Relaxed structures from a DFT study of Mn in place of Ti paired with a vacancy of O at the 180° domain wall on (100) in tetragonal PbTiO3

They can include metastable forms and reference structures, such as a clean host or a free molecule. Learned potentials proposed many of the starting structures, and made any amorphous part.

The defect with the wall at one place (MnO107Pb36Ti35, net moment 5 μB), relaxed in r2SCAN+rVV10:
179
Lattice="8.2658 0 0 0 7.8106 0 0.0004 0.0001 35.1343" pbc="T T T"
Pb 4.101 0.194 0.014
Pb 8.236 0.193 0.011
O 2.038 1.869 0.011
O 6.169 1.87 0.009
Pb 4.101 4.102 0.012
Pb 8.237 4.1 0.012
O 2.039 5.774 0.01
O 6.167 5.774 0.009
O 0.074 1.923 1.928
O 4.207 1.922 1.927
O 0.074 5.828 1.925
O 4.207 5.829 1.929
Ti 1.886 2.009 1.952
Ti 6.02 2.01 1.952
O 2.146 3.882 1.97
O 6.278 3.882 1.97
Ti 1.887 5.915 1.951
Ti 6.02 5.915 1.951
O 2.146 7.787 1.97
O 6.279 7.787 1.969
Pb 3.769 0.034 3.908
Pb 7.901 0.034 3.908
O 2.186 1.926 3.907
O 6.319 1.926 3.908
Pb 3.768 3.94 3.908
Pb 7.901 3.94 3.908
O 2.185 5.831 3.907
O 6.32 5.832 3.907
O 0.091 1.935 5.853
O 4.225 1.935 5.854
Ti 1.864 1.96 5.855
Ti 5.997 1.96 5.855
O 2.187 3.892 5.854
O 6.319 3.892 5.853
O 0.091 5.84 5.856
O 4.224 5.84 5.852
Ti 1.864 5.865 5.856
Ti 5.997 5.865 5.856
O 2.187 7.797 5.853
O 6.32 7.797 5.854
Pb 3.768 0.034 7.805
Pb 7.9 0.034 7.806
O 2.185 1.926 7.8
O 6.318 1.926 7.801
Pb 3.769 3.941 7.804
Pb 7.9 3.942 7.805
O 2.188 5.831 7.8
O 6.316 5.831 7.801
O 2.145 3.881 9.736
O 6.275 3.881 9.739
O 2.143 7.787 9.737
O 6.275 7.787 9.738
O 0.071 1.922 9.781
O 4.206 1.923 9.78
Ti 1.883 2.009 9.756
Ti 6.019 2.01 9.759
O 0.07 5.827 9.774
O 4.206 5.827 9.786
Ti 1.882 5.914 9.76
Ti 6.02 5.915 9.762
Pb 4.101 0.194 11.697
Pb 8.247 0.196 11.707
O 2.035 1.869 11.695
O 6.163 1.87 11.702
Pb 4.095 4.097 11.692
Pb 8.242 4.104 11.706
O 2.025 5.772 11.695
O 6.174 5.775 11.702
O 4 1.921 13.613
O 8.126 1.924 13.61
Ti 2.19 2.008 13.639
Ti 6.316 2.008 13.636
O 1.93 3.881 13.649
O 4.004 5.83 13.606
O 8.123 5.826 13.633
Ti 2.191 5.913 13.648
Ti 6.308 5.913 13.644
O 1.924 7.787 13.647
O 6.054 3.881 13.671
O 6.055 7.788 13.668
Pb 0.31 0.003 15.589
Pb 4.438 0.011 15.597
O 1.9 1.925 15.591
O 6.017 1.925 15.609
Pb 0.305 3.962 15.589
Pb 4.433 3.955 15.596
O 1.902 5.833 15.582
O 5.984 5.837 15.602
Ti 6.352 1.95 17.526
O 8.121 1.938 17.548
Ti 2.195 1.951 17.522
O 1.886 3.882 17.533
O 8.104 5.844 17.456
O 1.886 7.808 17.535
O 3.979 1.939 17.587
O 6.007 3.888 17.558
O 3.987 5.841 17.613
Ti 2.198 5.856 17.589
Ti 6.346 5.855 17.575
O 6.006 7.803 17.562
O 1.779 5.843 19.433
Pb 0.329 0.028 19.503
Pb 4.425 0.068 19.454
O 1.878 1.94 19.485
O 6.003 1.942 19.505
Pb 4.428 3.829 19.452
Pb 0.331 3.863 19.502
O 6.162 5.842 19.529
O 1.776 0.053 21.471
Ti 2.186 1.941 21.473
O 3.989 1.94 21.471
Ti 6.347 1.943 21.474
O 8.101 1.941 21.472
O 1.777 3.83 21.472
O 6.129 3.91 21.474
Mn 2.192 5.848 21.473
O 4.167 5.846 21.471
Ti 5.917 5.848 21.473
O 6.13 7.782 21.47
Pb 0.329 0.025 23.445
O 6.003 1.94 23.439
Pb 0.331 3.86 23.445
O 6.162 5.847 23.415
Pb 4.424 0.061 23.498
O 1.879 1.94 23.459
Pb 4.426 3.823 23.497
O 1.781 5.847 23.512
O 3.988 5.846 25.328
Ti 2.195 1.943 25.424
O 3.979 1.941 25.353
Ti 6.353 1.942 25.419
O 8.121 1.941 25.392
O 1.887 3.883 25.41
O 6.008 3.889 25.384
Ti 2.199 5.848 25.356
Ti 6.347 5.847 25.37
O 1.887 7.81 25.411
O 6.008 7.804 25.386
O 8.104 5.846 25.483
O 6.016 1.94 27.338
O 5.984 5.845 27.345
O 1.9 1.94 27.355
Pb 0.309 3.926 27.36
Pb 4.435 3.919 27.354
O 1.899 5.844 27.364
Pb 0.31 7.779 27.359
Pb 4.435 7.786 27.353
O 3.982 1.938 29.308
O 8.11 1.939 29.306
Ti 2.212 1.951 29.305
Ti 6.341 1.951 29.304
O 1.889 3.893 29.306
O 6.014 3.892 29.289
O 3.986 5.843 29.311
O 8.107 5.843 29.286
Ti 2.212 5.856 29.296
Ti 6.333 5.856 29.297
O 1.889 7.799 29.306
O 6.014 7.799 29.288
O 1.885 1.927 31.249
O 6.022 1.927 31.243
O 1.879 5.833 31.249
O 6.025 5.833 31.243
Pb 0.305 0.029 31.25
Pb 4.436 0.03 31.251
Pb 0.305 3.934 31.251
Pb 4.436 3.935 31.251
O 4 1.923 33.225
O 8.132 1.922 33.228
Ti 2.188 2.008 33.206
Ti 6.32 2.008 33.206
O 1.927 3.881 33.184
O 6.062 3.881 33.181
O 3.999 5.826 33.222
O 8.132 5.829 33.231
Ti 2.187 5.913 33.201
Ti 6.32 5.913 33.204
O 1.928 7.787 33.184
O 6.061 7.786 33.182

The defect with the wall at one place (MnO107Pb36Ti35, net moment 5 μB), relaxed in r2SCAN+rVV10:
179
Lattice="8.2658 0 0 0 7.8106 0 0.0004 0.0001 35.1343" pbc="T T T"
O 0.076 1.922 1.91
O 4.213 1.922 1.894
Ti 1.888 2.007 1.93
Ti 6.023 2.008 1.925
O 2.151 3.881 1.937
O 0.075 5.825 1.925
O 4.214 5.83 1.888
Ti 1.891 5.913 1.936
Ti 6.026 5.912 1.926
O 2.149 7.788 1.935
O 6.28 3.881 1.958
O 6.285 7.786 1.958
Pb 3.768 0.013 3.887
Pb 7.907 0.021 3.881
O 2.191 1.925 3.873
O 6.31 1.926 3.902
Pb 3.773 3.949 3.886
Pb 7.911 3.951 3.881
O 2.221 5.834 3.861
O 6.307 5.832 3.902
O 0.09 1.937 5.841
O 4.225 1.937 5.847
Ti 1.867 1.952 5.817
Ti 5.993 1.95 5.822
O 2.183 3.883 5.796
O 0.07 5.841 5.794
O 4.259 5.843 5.845
O 2.184 7.806 5.8
O 6.339 3.888 5.874
Ti 1.85 5.857 5.851
Ti 6.021 5.856 5.852
O 6.34 7.802 5.873
O 2.153 5.84 7.703
Pb 3.704 0.02 7.801
Pb 7.903 0.039 7.756
O 2.167 1.94 7.771
O 6.367 1.939 7.799
Pb 3.704 3.876 7.8
Pb 7.902 3.855 7.754
O 6.4 5.845 7.851
O 2.19 0.063 9.759
O 0.045 1.941 9.76
Ti 1.821 1.942 9.764
O 4.296 1.941 9.759
Ti 6.055 1.942 9.763
O 2.19 3.819 9.76
O 6.391 3.934 9.761
Mn 2.059 5.848 9.762
O 4.186 5.845 9.762
Ti 5.923 5.847 9.762
O 6.391 7.759 9.761
Pb 3.704 0.013 11.727
O 6.364 1.941 11.723
Pb 3.704 3.873 11.727
O 6.399 5.846 11.672
Pb 7.904 0.032 11.775
O 2.166 1.941 11.751
Pb 7.904 3.851 11.775
O 2.153 5.844 11.819
O 6.338 3.889 13.65
O 6.338 7.803 13.649
O 0.089 1.94 13.677
Ti 1.866 1.943 13.707
O 4.224 1.94 13.672
Ti 5.991 1.942 13.701
O 2.181 3.884 13.725
O 0.069 5.846 13.722
Ti 1.848 5.848 13.674
O 4.258 5.845 13.673
Ti 6.02 5.848 13.672
O 2.181 7.807 13.723
O 6.31 1.938 15.624
Pb 3.767 3.915 15.641
Pb 7.908 3.911 15.647
O 6.308 5.844 15.623
Pb 3.766 7.789 15.641
Pb 7.908 7.794 15.648
O 2.191 1.937 15.651
O 2.219 5.844 15.663
O 0.093 1.937 17.587
O 4.229 1.937 17.603
Ti 5.996 1.95 17.595
Ti 1.865 1.95 17.593
O 2.188 3.891 17.595
O 6.323 3.892 17.578
O 0.091 5.842 17.574
O 4.231 5.842 17.608
Ti 1.868 5.855 17.587
Ti 6 5.855 17.593
O 2.188 7.798 17.596
O 6.323 7.797 17.578
Pb 3.769 0.027 19.54
Pb 7.905 0.029 19.54
O 2.184 1.927 19.54
O 6.322 1.927 19.531
Pb 3.769 3.934 19.541
Pb 7.905 3.932 19.54
O 2.184 5.831 19.541
O 6.326 5.832 19.531
O 0.073 1.921 21.515
O 4.209 1.922 21.517
Ti 1.885 2.007 21.494
Ti 6.021 2.007 21.497
O 2.145 3.88 21.477
O 6.28 3.88 21.468
O 0.073 5.827 21.517
O 4.21 5.827 21.515
Ti 1.885 5.913 21.492
Ti 6.022 5.913 21.496
O 2.145 7.786 21.477
O 6.28 7.786 21.468
Pb 4.1 0.194 23.434
Pb 8.239 0.194 23.439
O 2.037 1.867 23.435
O 6.171 1.868 23.432
Pb 4.1 4.101 23.434
Pb 8.24 4.1 23.438
O 2.039 5.773 23.435
O 6.17 5.774 23.432
O 8.133 5.827 25.349
O 4.001 1.921 25.351
O 8.133 1.921 25.35
Ti 2.189 2.009 25.376
Ti 6.32 2.009 25.375
O 1.929 3.881 25.393
O 6.062 3.881 25.393
O 4.001 5.827 25.352
Ti 2.189 5.914 25.375
Ti 6.32 5.914 25.375
O 1.929 7.786 25.393
O 6.062 7.786 25.393
Pb 0.306 0.035 27.332
Pb 4.439 0.035 27.332
O 1.888 1.925 27.331
O 6.021 1.925 27.331
Pb 0.306 3.941 27.332
Pb 4.439 3.941 27.332
O 1.888 5.83 27.331
O 6.022 5.83 27.331
O 3.984 1.935 29.277
O 8.116 1.935 29.277
Ti 2.211 1.959 29.279
Ti 6.344 1.959 29.279
O 1.889 3.891 29.276
O 6.021 3.891 29.277
O 3.984 5.84 29.276
O 8.116 5.84 29.278
Ti 2.211 5.864 29.279
Ti 6.343 5.864 29.279
O 1.888 7.796 29.276
O 6.021 7.797 29.277
Pb 0.307 0.031 31.228
Pb 4.441 0.032 31.23
O 1.89 1.925 31.223
O 6.022 1.926 31.225
Pb 0.307 3.938 31.228
Pb 4.441 3.938 31.229
O 1.891 5.831 31.223
O 6.021 5.831 31.225
O 4.004 1.923 33.204
O 8.135 1.922 33.203
Ti 2.192 2.007 33.18
Ti 6.322 2.009 33.182
O 1.93 3.881 33.159
O 6.066 3.881 33.162
O 4.004 5.827 33.207
O 8.136 5.827 33.199
Ti 2.192 5.913 33.183
Ti 6.323 5.914 33.183
O 1.932 7.787 33.16
O 6.065 7.786 33.162
Pb 4.098 0.193 35.129
Pb 8.244 0.196 35.12
O 2.037 1.869 35.117
O 6.179 1.869 35.126
Pb 4.097 4.097 35.13
Pb 8.251 4.102 35.117
O 2.032 5.771 35.116
O 6.186 5.775 35.126

The defect with the wall at one place (MnO107Pb36Ti35, net moment 3 μB), relaxed in r2SCAN+rVV10:
179
Lattice="8.2658 0 0 0 7.8106 0 0.0004 0.0001 35.1343" pbc="T T T"
Pb 4.106 0.198 0.001
Pb 8.24 0.198 0.001
O 2.035 1.867 0.003
O 6.168 1.868 0.003
Pb 4.107 4.103 0.001
Pb 8.239 4.104 0.001
O 2.034 5.773 0.003
O 6.169 5.772 0.003
O 0.077 1.92 1.925
O 4.209 1.921 1.925
Ti 1.888 2.008 1.948
Ti 6.021 2.008 1.948
O 0.076 5.826 1.927
O 4.209 5.826 1.925
Ti 1.888 5.913 1.949
Ti 6.021 5.913 1.948
O 2.148 3.88 1.969
O 6.281 3.88 1.969
O 2.148 7.785 1.97
O 6.281 7.785 1.969
Pb 3.768 0.033 3.907
Pb 7.901 0.033 3.907
O 2.188 1.927 3.911
O 6.32 1.925 3.911
Pb 3.768 3.94 3.907
Pb 7.901 3.939 3.907
O 2.189 5.831 3.912
O 6.32 5.831 3.911
O 0.097 1.935 5.862
O 4.229 1.935 5.862
Ti 1.868 1.959 5.862
Ti 6 1.958 5.862
O 2.192 3.892 5.865
O 6.326 3.891 5.864
O 0.097 5.84 5.86
O 4.23 5.84 5.866
Ti 1.868 5.864 5.865
Ti 6.002 5.864 5.864
O 2.192 7.797 5.862
O 6.326 7.797 5.864
Pb 3.766 0.031 7.813
Pb 7.9 0.031 7.812
O 2.189 1.925 7.815
O 6.324 1.927 7.814
Pb 3.767 3.939 7.813
Pb 7.899 3.937 7.813
O 2.188 5.835 7.817
O 6.329 5.831 7.815
O 0.082 1.92 9.803
O 4.213 1.919 9.802
Ti 1.888 2.009 9.776
Ti 6.019 2.006 9.778
O 2.159 3.882 9.756
O 6.294 3.881 9.756
O 0.087 5.831 9.821
O 4.213 5.828 9.796
Ti 1.897 5.91 9.789
Ti 6.019 5.911 9.782
O 2.163 7.788 9.764
O 6.297 7.787 9.755
Pb 4.038 0.199 11.714
Pb 8.183 0.18 11.698
O 2.061 1.871 11.72
O 6.19 1.863 11.718
Pb 4.06 4.117 11.726
Pb 8.186 4.109 11.715
O 2.09 5.774 11.727
O 6.185 5.775 11.716
O 8.146 1.916 13.646
O 8.151 5.825 13.626
O 3.984 1.914 13.68
Ti 2.149 2.018 13.665
Ti 6.334 2.009 13.66
O 1.938 3.879 13.7
O 6.07 3.873 13.671
O 4.009 5.809 13.693
Ti 2.174 5.919 13.7
Ti 6.326 5.921 13.682
O 1.948 7.781 13.691
O 6.065 7.784 13.686
Pb 4.368 0.107 15.571
O 1.887 1.912 15.625
O 6.017 1.927 15.618
Pb 4.386 3.924 15.566
O 1.895 5.836 15.645
O 6.141 5.804 15.617
Pb 0.286 0.025 15.656
Pb 0.266 3.988 15.663
O 4.177 5.835 17.544
O 3.983 1.919 17.562
O 8.138 1.944 17.559
Ti 2.191 1.96 17.562
Ti 6.354 1.963 17.559
O 1.926 3.905 17.566
O 6.111 3.885 17.578
Mn 2.022 5.852 17.567
Ti 5.947 5.871 17.559
O 1.882 7.774 17.572
O 6.121 7.793 17.565
O 1.873 1.936 19.511
O 6.01 1.931 19.518
Pb 0.285 3.925 19.482
Pb 4.405 3.869 19.544
O 1.88 5.843 19.488
O 6.111 5.837 19.518
Pb 0.289 7.798 19.478
Pb 4.392 0.049 19.551
O 3.963 1.936 21.43
Ti 2.199 5.849 21.43
O 3.976 5.844 21.422
Ti 6.348 5.85 21.447
Ti 2.182 1.945 21.462
Ti 6.348 1.944 21.468
O 8.116 1.941 21.463
O 1.881 3.894 21.451
O 6.01 3.889 21.467
O 8.12 5.842 21.481
O 1.881 7.798 21.451
O 6.01 7.798 21.47
O 1.886 1.94 23.413
O 6.01 1.939 23.415
Pb 0.307 3.909 23.413
Pb 4.438 3.903 23.417
O 1.9 5.845 23.407
O 6.005 5.843 23.418
Pb 0.308 7.789 23.413
Pb 4.437 7.795 23.418
Ti 2.206 1.943 25.368
O 3.974 1.94 25.372
Ti 6.34 1.943 25.369
O 8.109 1.94 25.368
O 1.884 3.894 25.369
O 6.014 3.892 25.368
Ti 2.209 5.848 25.363
O 3.978 5.845 25.373
Ti 6.338 5.848 25.365
O 8.11 5.845 25.357
O 1.883 7.798 25.368
O 6.014 7.798 25.368
O 1.882 1.938 27.322
O 6.018 1.938 27.323
Pb 0.306 3.9 27.32
Pb 4.438 3.899 27.321
O 1.882 5.844 27.322
O 6.02 5.844 27.323
Pb 0.306 7.804 27.32
Pb 4.438 7.805 27.322
O 3.977 1.937 29.28
O 8.11 1.937 29.282
Ti 2.207 1.95 29.278
Ti 6.34 1.95 29.279
O 1.883 3.892 29.275
O 6.016 3.892 29.276
O 3.977 5.843 29.279
O 8.111 5.843 29.283
Ti 2.207 5.855 29.276
Ti 6.34 5.855 29.277
O 1.883 7.797 29.275
O 6.016 7.797 29.276
Pb 0.306 0.028 31.229
Pb 4.439 0.028 31.228
O 1.887 1.927 31.229
O 6.019 1.927 31.229
Pb 0.306 3.934 31.229
Pb 4.439 3.934 31.229
O 1.887 5.832 31.229
O 6.018 5.832 31.229
O 3.997 1.921 33.216
O 8.13 1.921 33.216
Ti 2.186 2.007 33.192
Ti 6.319 2.007 33.192
O 1.925 3.88 33.172
O 6.057 3.88 33.172
O 3.997 5.827 33.217
O 8.13 5.826 33.215
Ti 2.186 5.912 33.192
Ti 6.319 5.913 33.191
O 1.924 7.786 33.171
O 6.058 7.786 33.172

The defect with the wall at one place (MnO107Pb36Ti35, net moment 3 μB), relaxed in r2SCAN+rVV10:
179
Lattice="8.2658 0 0 0 7.8106 0 0.0004 0.0001 35.1343" pbc="T T T"
Pb 4.105 0.204 0.001
Pb 8.237 0.204 0.001
O 2.036 1.875 0.003
O 6.169 1.874 0.003
Pb 4.104 4.109 0.001
Pb 8.237 4.11 0.001
O 2.036 5.779 0.003
O 6.17 5.78 0.002
O 0.078 1.928 1.925
O 4.21 1.928 1.925
Ti 1.889 2.014 1.947
Ti 6.021 2.014 1.948
O 0.078 5.833 1.925
O 4.21 5.833 1.924
Ti 1.889 5.919 1.948
Ti 6.022 5.919 1.947
O 2.149 3.887 1.969
O 6.282 3.887 1.968
O 2.149 7.792 1.969
O 6.282 7.792 1.969
Pb 3.77 0.035 3.908
Pb 7.903 0.036 3.908
O 2.19 1.934 3.91
O 6.322 1.934 3.911
Pb 3.77 3.941 3.908
Pb 7.903 3.94 3.908
O 2.19 5.839 3.911
O 6.321 5.839 3.911
O 0.1 1.944 5.858
O 4.233 1.944 5.859
Ti 1.87 1.957 5.86
Ti 6.003 1.957 5.862
O 2.194 3.899 5.864
O 6.327 3.899 5.865
O 0.099 5.849 5.857
O 4.233 5.849 5.861
Ti 1.869 5.862 5.862
Ti 6.004 5.862 5.861
O 2.194 7.804 5.864
O 6.327 7.804 5.865
Pb 7.905 0.002 7.816
O 2.193 1.946 7.816
O 6.329 1.945 7.816
Pb 3.772 3.908 7.815
Pb 7.905 3.905 7.816
O 2.191 5.851 7.819
O 6.33 5.851 7.818
Pb 3.772 7.809 7.815
O 0.103 1.947 9.772
Ti 1.873 1.949 9.768
O 4.234 1.947 9.771
Ti 6.004 1.949 9.775
O 2.199 3.9 9.773
O 6.328 3.901 9.771
O 0.105 5.852 9.783
Ti 1.874 5.854 9.777
O 4.236 5.852 9.764
Ti 6.004 5.854 9.771
O 2.199 7.805 9.773
O 6.328 7.804 9.771
Pb 3.777 0.001 11.719
Pb 7.901 0.004 11.723
O 2.202 1.947 11.719
O 6.325 1.947 11.722
Pb 3.777 3.897 11.719
Pb 7.901 3.893 11.723
O 2.217 5.853 11.729
O 6.313 5.852 11.732
O 0.097 1.947 13.679
Ti 1.875 1.948 13.677
O 4.228 1.947 13.692
Ti 6.007 1.948 13.701
O 2.195 3.902 13.672
O 6.334 3.902 13.682
O 0.103 5.853 13.669
Ti 1.878 5.853 13.689
Ti 6.032 5.853 13.687
O 2.195 7.803 13.673
O 6.334 7.804 13.682
O 4.251 5.853 13.759
O 2.128 1.948 15.612
O 6.278 1.948 15.624
Pb 3.798 3.912 15.623
Pb 8.015 3.918 15.624
O 2.122 5.852 15.636
O 6.422 5.853 15.639
Pb 3.8 7.794 15.621
Pb 8.015 7.788 15.623
O 4.216 5.854 17.486
Ti 2.168 1.946 17.587
O 4.002 1.946 17.615
Ti 6.35 1.947 17.575
O 8.171 1.948 17.596
O 1.98 3.919 17.565
O 6.229 3.911 17.574
Mn 1.975 5.853 17.561
Ti 5.97 5.853 17.55
O 1.977 7.786 17.563
O 6.231 7.794 17.574
O 1.872 1.946 19.523
O 6.017 1.948 19.527
Pb 4.384 3.848 19.549
Pb 0.271 3.912 19.465
O 1.863 5.854 19.479
O 6.107 5.853 19.515
Pb 0.271 7.795 19.469
Pb 4.384 0.048 19.551
O 3.961 1.948 21.414
Ti 2.19 5.853 21.421
O 3.968 5.853 21.412
Ti 6.343 5.853 21.438
Ti 2.176 1.948 21.469
Ti 6.347 1.948 21.476
O 8.116 1.947 21.467
O 1.883 3.901 21.452
O 6.007 3.898 21.47
O 8.116 5.853 21.479
O 1.883 7.805 21.453
O 6.007 7.808 21.47
O 1.887 1.948 23.415
O 6.003 1.947 23.416
Pb 0.305 3.918 23.412
Pb 4.435 3.913 23.418
O 1.896 5.852 23.405
O 5.997 5.853 23.417
Pb 0.305 7.791 23.412
Pb 4.435 7.796 23.418
Ti 2.204 1.949 25.37
O 3.972 1.947 25.375
Ti 6.337 1.949 25.37
O 8.105 1.947 25.367
O 1.881 3.901 25.368
O 6.011 3.9 25.367
Ti 2.206 5.854 25.361
O 3.975 5.853 25.372
Ti 6.335 5.855 25.363
O 8.107 5.853 25.354
O 1.881 7.805 25.368
O 6.011 7.806 25.367
Pb 0.304 0 27.32
Pb 4.436 0.001 27.322
O 1.878 1.946 27.323
O 6.016 1.946 27.323
Pb 0.304 3.907 27.32
Pb 4.436 3.906 27.322
O 1.879 5.851 27.321
O 6.019 5.851 27.322
O 3.975 1.945 29.28
O 8.109 1.945 29.282
Ti 2.205 1.957 29.279
Ti 6.339 1.957 29.279
O 1.881 3.899 29.274
O 6.014 3.899 29.276
O 3.975 5.85 29.279
O 8.109 5.85 29.282
Ti 2.205 5.862 29.276
Ti 6.339 5.862 29.276
O 1.881 7.805 29.274
O 6.014 7.805 29.276
Pb 0.305 0.035 31.229
Pb 4.438 0.035 31.229
O 1.886 1.934 31.229
O 6.018 1.934 31.229
Pb 0.305 3.942 31.229
Pb 4.438 3.941 31.229
O 1.886 5.84 31.228
O 6.017 5.839 31.229
O 3.996 1.928 33.215
O 8.129 1.928 33.215
Ti 2.185 2.014 33.191
Ti 6.318 2.014 33.191
O 1.925 3.887 33.171
O 6.057 3.887 33.171
O 3.997 5.834 33.216
O 8.129 5.833 33.214
Ti 2.186 5.92 33.191
Ti 6.318 5.92 33.191
O 1.925 7.792 33.171
O 6.058 7.792 33.171

The defect with the wall at one place (MnO107Pb36Ti35, net moment 3 μB), relaxed in r2SCAN+rVV10:
179
Lattice="8.2658 0 0 0 7.8106 0 0.0004 0.0001 35.1343" pbc="T T T"
Pb 4.103 0.204 0.01
Pb 8.237 0.204 0.01
O 2.049 1.875 0
O 6.182 1.875 0
Pb 4.104 4.109 0.01
Pb 8.237 4.109 0.01
O 2.048 5.78 0
O 6.182 5.78 0
O 0.086 1.929 1.92
O 4.218 1.929 1.92
Ti 1.896 2.015 1.949
Ti 6.029 2.015 1.95
O 0.085 5.835 1.921
O 4.218 5.835 1.919
Ti 1.896 5.92 1.95
Ti 6.029 5.921 1.95
O 2.158 3.888 1.964
O 6.291 3.888 1.963
O 2.158 7.793 1.964
O 6.291 7.793 1.963
Pb 3.774 0.036 3.916
Pb 7.907 0.036 3.916
O 2.195 1.935 3.907
O 6.327 1.935 3.907
Pb 3.774 3.942 3.916
Pb 7.907 3.942 3.916
O 2.195 5.84 3.908
O 6.327 5.84 3.908
O 0.102 1.945 5.854
O 4.235 1.946 5.855
Ti 1.872 1.958 5.862
Ti 6.005 1.958 5.864
O 2.196 3.9 5.859
O 6.33 3.9 5.86
O 0.101 5.851 5.854
Ti 1.871 5.863 5.865
O 4.235 5.851 5.857
Ti 6.006 5.863 5.864
O 2.196 7.805 5.86
O 6.33 7.805 5.86
Pb 3.772 0 7.824
Pb 7.905 0.002 7.824
O 2.193 1.947 7.814
O 6.329 1.947 7.814
Pb 3.772 3.908 7.824
Pb 7.905 3.906 7.824
O 2.19 5.852 7.816
O 6.329 5.852 7.815
O 0.102 1.948 9.768
Ti 1.871 1.95 9.77
O 4.232 1.948 9.765
Ti 6.001 1.95 9.775
O 2.195 3.901 9.769
O 6.325 3.901 9.767
O 0.1 5.853 9.779
Ti 1.87 5.855 9.78
O 4.232 5.853 9.764
Ti 6.002 5.855 9.775
O 2.195 7.806 9.769
O 6.325 7.806 9.766
O 2.197 1.948 11.72
O 6.319 1.948 11.722
Pb 3.773 3.909 11.732
Pb 7.9 3.903 11.732
O 2.204 5.853 11.727
O 6.308 5.854 11.728
Pb 3.773 7.799 11.732
Pb 7.9 7.805 11.732
O 0.1 1.948 13.673
Ti 1.871 1.948 13.666
O 4.225 1.948 13.688
Ti 5.996 1.948 13.683
O 2.188 3.902 13.672
O 6.326 3.901 13.677
O 0.092 5.854 13.655
Ti 1.859 5.853 13.699
O 4.237 5.854 13.725
Ti 6.01 5.853 13.694
O 2.188 7.805 13.672
O 6.326 7.806 13.678
Pb 7.933 0.004 15.639
O 2.177 1.948 15.617
O 6.333 1.949 15.618
Pb 7.933 3.889 15.639
O 2.124 5.854 15.644
O 6.385 5.853 15.641
Pb 3.736 7.803 15.65
Pb 3.735 3.901 15.651
O 0.054 1.947 17.573
Ti 1.869 1.946 17.57
O 4.205 1.949 17.557
Ti 6.025 1.946 17.569
O 2.017 3.923 17.561
O 6.297 3.909 17.565
Mn 1.962 5.853 17.568
O 4.219 5.853 17.565
Ti 5.968 5.851 17.571
O 2.019 7.783 17.562
O 6.295 7.797 17.563
O 1.968 1.95 19.515
O 6.067 1.948 19.53
Pb 0.175 3.935 19.462
O 1.847 5.853 19.484
O 6.156 5.856 19.515
Pb 0.173 7.762 19.46
Pb 4.277 0.023 19.602
Pb 4.273 3.858 19.6
O 3.965 1.948 21.418
O 8.127 1.948 21.448
O 1.893 3.901 21.449
Ti 2.164 5.852 21.423
O 3.961 5.854 21.363
Ti 6.337 5.851 21.447
O 1.892 7.804 21.448
Ti 2.164 1.946 21.451
Ti 6.349 1.947 21.457
O 6.005 3.901 21.464
O 8.119 5.853 21.474
O 6.004 7.805 21.466
O 1.882 1.948 23.414
O 6.009 1.948 23.414
Pb 0.309 3.907 23.422
Pb 4.438 3.898 23.428
O 1.9 5.853 23.401
O 5.992 5.852 23.412
Pb 0.309 7.798 23.422
Pb 4.439 7.807 23.428
O 8.107 5.853 25.347
Ti 2.205 1.948 25.368
O 3.975 1.947 25.364
Ti 6.341 1.948 25.369
O 8.109 1.947 25.363
O 1.882 3.901 25.363
O 6.013 3.9 25.361
Ti 2.209 5.854 25.363
O 3.977 5.852 25.371
Ti 6.336 5.854 25.365
O 1.882 7.804 25.363
O 6.013 7.806 25.361
Pb 4.44 0 27.329
O 1.883 1.945 27.319
O 6.019 1.945 27.319
Pb 0.308 3.906 27.327
Pb 4.44 3.905 27.329
O 1.881 5.851 27.317
O 6.023 5.851 27.317
Pb 0.308 7.81 27.327
O 3.981 1.944 29.276
O 8.114 1.944 29.277
Ti 2.21 1.956 29.28
Ti 6.344 1.956 29.28
O 1.886 3.899 29.269
O 6.02 3.899 29.27
O 3.981 5.849 29.273
O 8.115 5.849 29.279
Ti 2.21 5.862 29.278
Ti 6.344 5.862 29.279
O 1.886 7.804 29.269
O 6.02 7.804 29.27
Pb 0.312 0.035 31.236
Pb 4.445 0.035 31.236
O 1.893 1.934 31.225
O 6.025 1.934 31.225
Pb 0.312 3.941 31.236
Pb 4.445 3.94 31.236
O 1.894 5.839 31.224
O 6.024 5.839 31.225
O 4.005 1.927 33.21
O 8.138 1.927 33.21
Ti 2.194 2.013 33.193
Ti 6.327 2.013 33.193
O 1.935 3.887 33.166
O 6.067 3.887 33.165
O 4.005 5.833 33.211
O 8.138 5.832 33.209
Ti 2.194 5.918 33.193
Ti 6.327 5.919 33.193
O 1.935 7.792 33.165
O 6.067 7.792 33.165
